Relaxed structures from a DFT study of these cases:
- Zn (P63/mmc)
- pseudomorphic Zn on bare TiN(100)

They can include metastable forms and reference structures, such as a clean host or a free molecule. Learned potentials proposed many of the starting structures, and made any amorphous part.

Whole layers (N8Ti8Zn), relaxed in r2SCAN+rVV10 with the first 4 atoms held:
17
Lattice="2.4854 -1.6569 0 1.6569 2.4854 0 0 0 36.8" pbc="T T F"
Ti 0 0 2
N 2.071 0.414 2
N 0 0 4.112
Ti 2.071 0.414 4.112
Ti 0 0 6.236
N 2.071 0.414 6.229
N 2.485 -1.657 8.327
Ti 2.071 0.415 8.356
Ti 2.485 -1.657 10.434
N 2.07 0.415 10.464
N 2.484 -1.656 12.554
Ti 2.07 0.415 12.569
Ti 2.484 -1.656 14.672
N 2.07 0.415 14.687
Ti 2.07 0.415 16.713
N 2.484 -1.656 16.799
Zn 3.312 -0.413 19.324

Whole layers (N8Ti8Zn), relaxed in r2SCAN+rVV10 with the first 4 atoms held:
17
Lattice="2.4854 -1.6569 0 1.6569 2.4854 0 0 0 36.8" pbc="T T F"
Ti 0 0 2
N 2.071 0.414 2
N 0 0 4.112
Ti 2.071 0.414 4.112
Ti 0 0 6.237
N 2.071 0.414 6.23
N 0 0 8.329
Ti 2.071 0.414 8.358
Ti 0 0 10.436
N 2.071 0.414 10.467
N 0 0 12.557
Ti 2.071 0.414 12.572
Ti 0 0 14.675
N 2.071 0.414 14.691
Ti 2.071 0.414 16.718
N 0 0 16.802
Zn 1.243 -0.828 19.329

Whole layers (N8Ti8Zn), relaxed in PBEsol with the first 4 atoms held:
17
Lattice="2.4854 -1.6569 0 1.6569 2.4854 0 0 0 36.8" pbc="T T F"
Ti 0 0 2
N 2.071 0.414 2
N 0 0 4.112
Ti 2.071 0.414 4.112
Ti 0 0 6.21
N 2.072 0.414 6.213
N 0.001 -0.001 8.29
Ti 2.072 0.413 8.325
Ti 0.001 -0.001 10.389
N 2.072 0.413 10.41
N 0.002 -0.001 12.495
Ti 2.072 0.413 12.488
Ti 0.002 -0.001 14.598
N 2.073 0.413 14.604
Ti 2.072 0.413 16.631
N 0.002 -0.001 16.683
Zn 0.004 -0.002 18.862

Whole layers (N8Ti8Zn), relaxed in rev-vdW-DF2 with the first 4 atoms held:
17
Lattice="2.4854 -1.6569 0 1.6569 2.4854 0 0 0 36.8" pbc="T T F"
Ti 0 0 2
N 2.071 0.414 2
N 0 0 4.112
Ti 2.071 0.414 4.112
Ti 2.485 -1.656 6.234
N 2.07 0.415 6.235
N 2.484 -1.656 8.331
Ti 2.07 0.415 8.367
Ti 2.483 -1.655 10.445
N 2.069 0.416 10.473
N 2.483 -1.655 12.571
Ti 2.068 0.416 12.573
Ti 2.482 -1.655 14.693
N 2.068 0.416 14.701
Ti 2.068 0.417 16.735
N 2.482 -1.655 16.814
Zn 2.483 -1.655 19.121

Whole layers (N8Ti8Zn), relaxed in RPBE with the first 4 atoms held:
17
Lattice="2.4854 -1.6569 0 1.6569 2.4854 0 0 0 36.8" pbc="T T F"
Ti 0 0 2
N 2.071 0.414 2
N 0 0 4.112
Ti 2.071 0.414 4.112
Ti 2.485 -1.657 6.272
N 2.071 0.415 6.272
N 2.485 -1.656 8.397
Ti 2.07 0.415 8.438
Ti 2.484 -1.656 10.538
N 2.07 0.415 10.577
N 2.484 -1.656 12.7
Ti 2.07 0.415 12.712
Ti 2.484 -1.656 14.854
N 2.07 0.415 14.864
Ti 2.07 0.415 16.915
N 2.484 -1.656 17.025
Zn 2.484 -1.656 19.497

Whole layers (N8Ti8Zn), relaxed in r2SCAN+rVV10 with the first 4 atoms held:
17
Lattice="2.4854 -1.6569 0 1.6569 2.4854 0 0 0 36.8" pbc="T T F"
Ti 0 0 2
N 2.071 0.414 2
N 0 0 4.112
Ti 2.071 0.414 4.112
Ti 0 0 6.224
N 2.071 0.414 6.231
N 0.001 -0.001 8.32
Ti 2.072 0.414 8.359
Ti 0.001 -0.001 10.435
N 2.072 0.413 10.454
Ti 2.072 0.413 12.54
N 1.658 2.484 12.558
N 2.072 0.413 14.681
Ti 1.658 2.484 14.679
Ti 2.072 0.413 16.741
N 1.658 2.484 16.755
Zn 1.659 2.483 18.945

Whole layers (N8Ti8Zn2), relaxed in PBEsol with the first 4 atoms held:
18
Lattice="2.4854 -1.6569 0 1.6569 2.4854 0 0 0 36.8" pbc="T T F"
Ti 0 0 2
N 2.071 0.414 2
N 0 0 4.112
Ti 2.071 0.414 4.112
Ti 0 0.001 6.22
N 2.071 0.415 6.211
N 0.001 0.001 8.299
Ti 2.072 0.416 8.323
Ti 0.001 0.002 10.393
N 2.072 0.416 10.419
N 2.486 -1.655 12.496
Ti 2.072 0.416 12.513
Ti 2.486 -1.655 14.593
N 2.072 0.417 14.614
Ti 2.072 0.417 16.629
N 2.487 -1.655 16.724
Zn 2.486 -1.655 18.835
Zn 2.072 0.416 20.251

Whole layers (N8Ti8Zn2), relaxed in rev-vdW-DF2 with the first 4 atoms held:
18
Lattice="2.4854 -1.6569 0 1.6569 2.4854 0 0 0 36.8" pbc="T T F"
Ti 0 0 2
N 2.071 0.414 2
N 0 0 4.112
Ti 2.071 0.414 4.112
N 2.071 0.413 6.234
Ti 1.656 2.484 6.24
N 1.656 2.484 8.336
Ti 2.07 0.412 8.366
Ti 1.655 2.483 10.449
N 2.07 0.412 10.477
Ti 2.069 0.411 12.586
N 1.655 2.482 12.573
N 2.069 0.411 14.71
Ti 1.655 2.482 14.693
Ti 2.069 0.411 16.747
N 1.655 2.482 16.834
Zn 1.655 2.482 19.031
Zn 2.069 0.411 20.613

Whole layers (N8Ti8Zn2), relaxed in RPBE with the first 4 atoms held:
18
Lattice="2.4854 -1.6569 0 1.6569 2.4854 0 0 0 36.8" pbc="T T F"
Ti 0 0 2
N 2.071 0.414 2
N 0 0 4.112
Ti 2.071 0.414 4.112
Ti 0 0 6.277
N 2.071 0.414 6.272
N 0 0.001 8.402
Ti 2.071 0.415 8.439
Ti 2.485 -1.656 10.544
N 2.071 0.415 10.581
N 2.485 -1.656 12.705
Ti 2.071 0.415 12.72
Ti 2.485 -1.656 14.862
N 2.071 0.415 14.877
Ti 2.071 0.416 16.944
N 2.485 -1.656 17.029
Zn 2.485 -1.656 19.359
Zn 2.071 0.415 21.131

Whole layers (N8Ti8Zn2), relaxed in r2SCAN+rVV10 with the first 4 atoms held:
18
Lattice="2.4854 -1.6569 0 1.6569 2.4854 0 0 0 36.8" pbc="T T F"
Ti 0 0 2
N 2.071 0.414 2
N 0 0 4.112
Ti 2.071 0.414 4.112
Ti 0 0 6.239
N 2.071 0.414 6.229
N 0 0.001 8.331
Ti 2.071 0.415 8.356
Ti 2.485 -1.656 10.439
N 2.071 0.415 10.467
N 0 0.001 12.557
Ti 2.071 0.415 12.579
Ti 0 0.001 14.671
N 2.071 0.415 14.694
Ti 2.071 0.415 16.729
N 0 0.001 16.81
Zn 2.485 -1.656 18.937
Zn 2.071 0.415 20.328

Whole layers (N8Ti8Zn3), relaxed in PBEsol with the first 4 atoms held:
19
Lattice="2.4854 -1.6569 0 1.6569 2.4854 0 0 0 36.8" pbc="T T F"
Ti 0 0 2
N 2.071 0.414 2
N 0 0 4.112
Ti 2.071 0.414 4.112
Ti 0 0 6.216
N 2.071 0.414 6.212
Ti 2.071 0.414 8.325
N 1.657 2.485 8.295
N 2.071 0.414 10.417
Ti 1.657 2.485 10.389
Ti 2.071 0.414 12.505
N 1.657 2.485 12.496
N 2.071 0.414 14.603
Ti 1.657 2.485 14.595
Ti 2.071 0.414 16.614
N 1.657 2.485 16.732
Zn 1.656 2.484 18.803
Zn 2.071 0.413 20.319
Zn 1.656 2.484 21.927

Whole layers (N8Ti8Zn3), relaxed in rev-vdW-DF2 with the first 4 atoms held:
19
Lattice="2.4854 -1.6569 0 1.6569 2.4854 0 0 0 36.8" pbc="T T F"
Ti 0 0 2
N 2.071 0.414 2
N 0 0 4.112
Ti 2.071 0.414 4.112
Ti 0 0 6.238
N 2.071 0.414 6.234
N 0 0 8.334
Ti 2.071 0.414 8.368
Ti 0 0 10.446
N 2.071 0.415 10.477
N 0 0 12.573
Ti 2.071 0.415 12.583
Ti 0 0 14.692
N 2.071 0.415 14.701
Ti 2.071 0.414 16.73
N 0 0 16.851
Zn 1.656 2.484 18.989
Zn 2.07 0.412 20.6
Zn 1.656 2.483 22.37

Whole layers (N8Ti8Zn3), relaxed in RPBE with the first 4 atoms held:
19
Lattice="2.4854 -1.6569 0 1.6569 2.4854 0 0 0 36.8" pbc="T T F"
Ti 0 0 2
N 2.071 0.414 2
N 0 0 4.112
Ti 2.071 0.414 4.112
N 2.071 0.414 6.271
Ti 1.657 2.485 6.274
Ti 2.071 0.413 8.438
N 1.657 2.484 8.398
Ti 1.656 2.483 10.539
N 2.071 0.412 10.577
Ti 2.07 0.412 12.716
N 1.656 2.483 12.702
N 2.07 0.411 14.865
Ti 1.656 2.482 14.853
Ti 2.07 0.411 16.925
N 1.656 2.482 17.046
Zn 1.655 2.48 19.301
Zn 2.069 0.408 21.012
Zn 1.654 2.478 22.858

Whole layers (N8Ti8Zn3), relaxed in r2SCAN+rVV10 with the first 4 atoms held:
19
Lattice="2.4854 -1.6569 0 1.6569 2.4854 0 0 0 36.8" pbc="T T F"
Ti 0 0 2
N 2.071 0.414 2
N 0 0 4.112
Ti 2.071 0.414 4.112
Ti 0 0 6.234
N 2.071 0.414 6.23
N 1.657 2.485 8.326
Ti 2.071 0.414 8.358
Ti 1.657 2.485 10.435
N 2.071 0.414 10.464
Ti 2.071 0.414 12.567
N 1.657 2.485 12.556
N 2.071 0.413 14.68
Ti 1.657 2.485 14.671
Ti 2.071 0.413 16.71
N 1.657 2.484 16.817
Zn 1.657 2.484 18.903
Zn 2.071 0.413 20.408
Zn 1.657 2.484 22.004
